Relaxed structures from a DFT study of one Ca atom on free-standing graphene with a single C vacancy

They can include metastable forms and reference structures, such as a clean host or a free molecule. Learned potentials proposed many of the starting structures, and made any amorphous part.

A slab (C71Ca), relaxed in r2SCAN+rVV10:
72
Lattice="14.7285 0 0 -7.3642 12.7552 0 0 0 14" pbc="T T F"
C 12.176 1.473 5.84
C 9.813 0.023 5.912
C 12.263 0.076 5.892
C 9.77 1.441 5.891
C 8.551 2.144 5.948
C 13.429 2.097 5.893
C 10.975 2.167 5.856
C -1.256 3.517 5.923
C 11.001 3.573 5.892
C 12.251 4.245 5.913
C 9.782 4.278 5.948
C 3.69 12.084 5.922
C 7.369 0 5.998
C -0.203 1.21 5.993
C 7.338 1.421 6.005
C 8.557 3.563 5.974
C -0.016 4.196 5.985
C 7.334 4.269 6.039
C 0.007 5.628 5.989
C -2.455 5.658 5.957
C 9.802 5.69 6.006
C -1.214 6.349 5.976
C -3.68 6.373 5.999
C 1.234 6.351 6.023
C -1.199 7.77 6.004
C 1.254 7.779 6.011
C 0.029 8.487 6.003
C 2.481 8.511 6.022
C 0.035 9.908 6.003
C 2.494 9.935 5.988
C 1.258 10.632 5.975
C 3.723 10.671 5.985
C 1.237 12.052 5.956
C 6.215 12.325 5.992
C 1.133 1.933 6.136
C 6.108 2.123 6.078
C 1.173 3.421 6.069
C 3.653 3.507 6.13
C 6.11 3.546 6.075
C 2.413 4.182 6.099
C 4.882 4.245 6.099
C 2.446 5.631 6.065
C 4.901 5.674 6.091
C 7.348 5.69 6.075
C 3.679 6.379 6.079
C 6.129 6.404 6.099
C 8.579 6.403 6.079
C -3.66 7.783 6.058
C 3.71 7.821 6.065
C 6.153 7.837 6.13
C -4.88 8.494 6.146
C -2.422 8.48 6.052
C 4.949 8.574 6.099
C -2.407 9.893 6.108
C 4.988 10.029 6.069
C -1.191 10.612 6.052
C 6.256 10.807 6.136
C -1.206 12.033 6.057
C -2.432 12.734 6.145
C 4.893 1.399 6.16
C 3.643 2.086 6.208
C 8.599 7.818 6.161
C 7.379 8.556 6.208
C -3.623 10.595 6.232
C 2.424 1.339 6.324
C -4.848 9.896 6.272
C 7.417 9.986 6.324
C -3.63 12.005 6.272
C -6.039 10.616 6.523
C -4.849 12.677 6.522
C -5.988 11.961 6.897
Ca 14.467 0.15 8.16

A slab (C71Ca), relaxed in r2SCAN+rVV10:
72
Lattice="14.7285 0 0 -7.3642 12.7552 0 0 0 14" pbc="T T F"
C 4.911 0.022 5.908
C 2.462 0.075 5.901
C 4.954 1.44 5.89
C 2.548 1.472 5.851
C 1.296 2.097 5.896
C 6.173 2.143 5.935
C 3.749 2.166 5.862
C 1.253 3.517 5.918
C 3.723 3.572 5.886
C 2.474 4.244 5.901
C 4.942 4.277 5.931
C 2.451 5.657 5.926
C 1.21 6.348 5.941
C -1.262 10.631 5.947
C -3.693 12.083 5.926
C -1.241 12.051 5.934
C 7.355 0 5.963
C 0.199 1.213 5.99
C 7.387 1.42 5.979
C 8.616 2.122 6.047
C 6.168 3.562 5.958
C 0.012 4.195 5.975
C 7.39 4.268 6.018
C -0.011 5.627 5.968
C 4.922 5.689 5.972
C 7.377 5.689 6.049
C -1.238 6.35 6.004
C 3.676 6.371 5.955
C 6.145 6.402 6.041
C -1.257 7.779 5.985
C 1.195 7.769 5.953
C 3.657 7.782 5.994
C -2.485 8.51 6.006
C -0.033 8.485 5.96
C 2.418 8.479 5.984
C -2.497 9.934 5.973
C -0.039 9.907 5.956
C 2.404 9.892 6.032
C 1.187 10.612 5.988
C -3.726 10.67 5.981
C 1.202 12.032 6.001
C -6.216 12.322 5.993
C 9.832 1.398 6.117
C 13.59 1.934 6.123
C -1.177 3.421 6.059
C 8.614 3.545 6.052
C 11.071 3.507 6.111
C 9.842 4.244 6.079
C 12.311 4.182 6.086
C -2.45 5.63 6.053
C 9.824 5.673 6.075
C -3.683 6.378 6.067
C 8.596 6.403 6.077
C -3.714 7.82 6.053
C 6.126 7.817 6.111
C 8.572 7.836 6.108
C 4.877 8.493 6.08
C 9.776 8.572 6.086
C -4.991 10.027 6.061
C 8.469 10.804 6.124
C 2.428 12.734 6.086
C 11.08 2.085 6.176
C 7.345 8.554 6.172
C 4.844 9.895 6.2
C 3.619 10.594 6.154
C 3.626 12.004 6.204
C 12.298 1.338 6.293
C 7.307 9.983 6.29
C 6.031 10.613 6.469
C 4.842 12.673 6.47
C 5.976 11.953 6.852
Ca 0.219 0.145 8.149

A slab (C71Ca), relaxed in r2SCAN+rVV10:
72
Lattice="14.7285 0 0 -7.3642 12.7552 0 0 0 14" pbc="T T F"
C 7.36 9.809 5.846
C 6.129 7.742 5.909
C 8.591 7.742 5.903
C -3.696 7.802 5.936
C 3.688 7.802 5.949
C 7.36 8.422 5.87
C -2.477 8.531 5.941
C 2.468 8.531 5.947
C 4.923 8.489 5.914
C 9.797 8.489 5.908
C -4.951 9.91 5.918
C 4.943 9.91 5.915
C 6.194 10.583 5.89
C 8.526 10.584 5.894
C 4.896 5.646 6.029
C 7.36 5.631 6.003
C 9.825 5.646 6.006
C -2.458 5.695 6.023
C 2.451 5.696 6.046
C 6.128 6.335 5.975
C 8.592 6.335 5.964
C -1.235 6.419 6.007
C 1.228 6.42 6.018
C 3.682 6.384 6.001
C 11.039 6.383 5.979
C -1.238 7.833 5.958
C 1.231 7.833 5.964
C -0.004 8.538 5.957
C -2.491 9.949 5.961
C 2.483 9.949 5.959
C -0.004 9.953 5.972
C -3.743 10.646 5.972
C 3.735 10.646 5.966
C -1.251 10.65 5.994
C 1.243 10.651 5.991
C -6.425 11.976 5.989
C 6.417 11.976 5.985
C 1.261 12.059 6.047
C 2.236 0.017 6.136
C 4.824 0.001 6.1
C 9.896 0.001 6.086
C 12.484 0.017 6.124
C 4.861 1.411 6.146
C 7.36 1.409 6.103
C 9.86 1.411 6.127
C 6.114 2.107 6.122
C 8.607 2.108 6.109
C 6.123 3.52 6.108
C 8.598 3.52 6.093
C 11.067 3.539 6.147
C 4.89 4.231 6.106
C 7.36 4.22 6.07
C 9.831 4.23 6.081
C -2.452 4.283 6.116
C 2.445 4.284 6.142
C -0.003 5.725 6.067
C -3.82 12.063 6.065
C -1.269 12.059 6.054
C 3.812 12.062 6.053
C -0.004 12.754 6.073
C 3.625 2.114 6.222
C 11.096 2.114 6.197
C 3.654 3.54 6.176
C -1.221 3.61 6.242
C -0.004 4.322 6.201
C 2.368 1.432 6.328
C 12.353 1.431 6.309
C 1.214 3.611 6.256
C -1.194 2.221 6.501
C 1.185 2.221 6.515
C -0.006 1.594 6.884
Ca 7.347 12.462 8.154

A slab (C71Ca), relaxed in r2SCAN+rVV10:
72
Lattice="14.7285 0 0 -7.3642 12.7552 0 0 0 14" pbc="T T F"
Ca 14.472 0.099 5.837
C -5.98 11.954 7.125
C -6.036 10.612 7.507
C -4.846 12.673 7.511
C 2.425 1.337 7.689
C 7.417 9.983 7.685
C 3.643 2.084 7.809
C 7.378 8.554 7.801
C -4.849 9.894 7.781
C -3.625 10.593 7.837
C -3.631 12.003 7.787
C 4.891 1.397 7.879
C 1.132 1.932 7.856
C 1.171 3.419 7.921
C 3.652 3.506 7.869
C 6.109 3.545 7.94
C 2.412 4.181 7.891
C 4.881 4.244 7.9
C 2.444 5.629 7.925
C 4.899 5.672 7.898
C 7.346 5.688 7.933
C 3.677 6.377 7.908
C 6.127 6.402 7.896
C 8.578 6.401 7.943
C 3.708 7.82 7.927
C 6.151 7.835 7.864
C 8.598 7.816 7.866
C -4.882 8.492 7.903
C 4.947 8.572 7.891
C 4.986 10.027 7.926
C 6.254 10.804 7.861
C -2.434 12.733 7.915
C -0.204 1.208 7.991
C 7.336 1.419 8.038
C 6.107 2.121 7.955
C -0.018 4.193 8.013
C 7.333 4.267 7.977
C 0.005 5.626 8.023
C 9.801 5.688 8.024
C 1.232 6.349 7.983
C 11.046 6.37 8.042
C -3.662 7.781 7.998
C -1.201 7.768 8.048
C 1.252 7.777 8.009
C -2.424 8.478 8.015
C 0.027 8.485 8.043
C 2.479 8.509 7.987
C -2.409 9.891 7.969
C 2.492 9.933 8.032
C -1.193 10.611 8.023
C 3.721 10.669 8.023
C -1.209 12.032 8.011
C 6.212 12.323 8.005
C 9.812 0.021 8.118
C 12.261 0.074 8.112
C 9.769 1.439 8.136
C 8.549 2.142 8.085
C 13.428 2.095 8.1
C -1.258 3.515 8.078
C 8.555 3.561 8.051
C 11 3.571 8.127
C 12.25 4.242 8.104
C 9.781 4.275 8.076
C -2.456 5.655 8.074
C -1.216 6.347 8.056
C 0.033 9.906 8.055
C 1.257 10.63 8.068
C 1.235 12.05 8.089
C 3.688 12.082 8.092
C 0.003 12.754 8.058
C 12.176 1.471 8.163
C 10.974 2.164 8.16
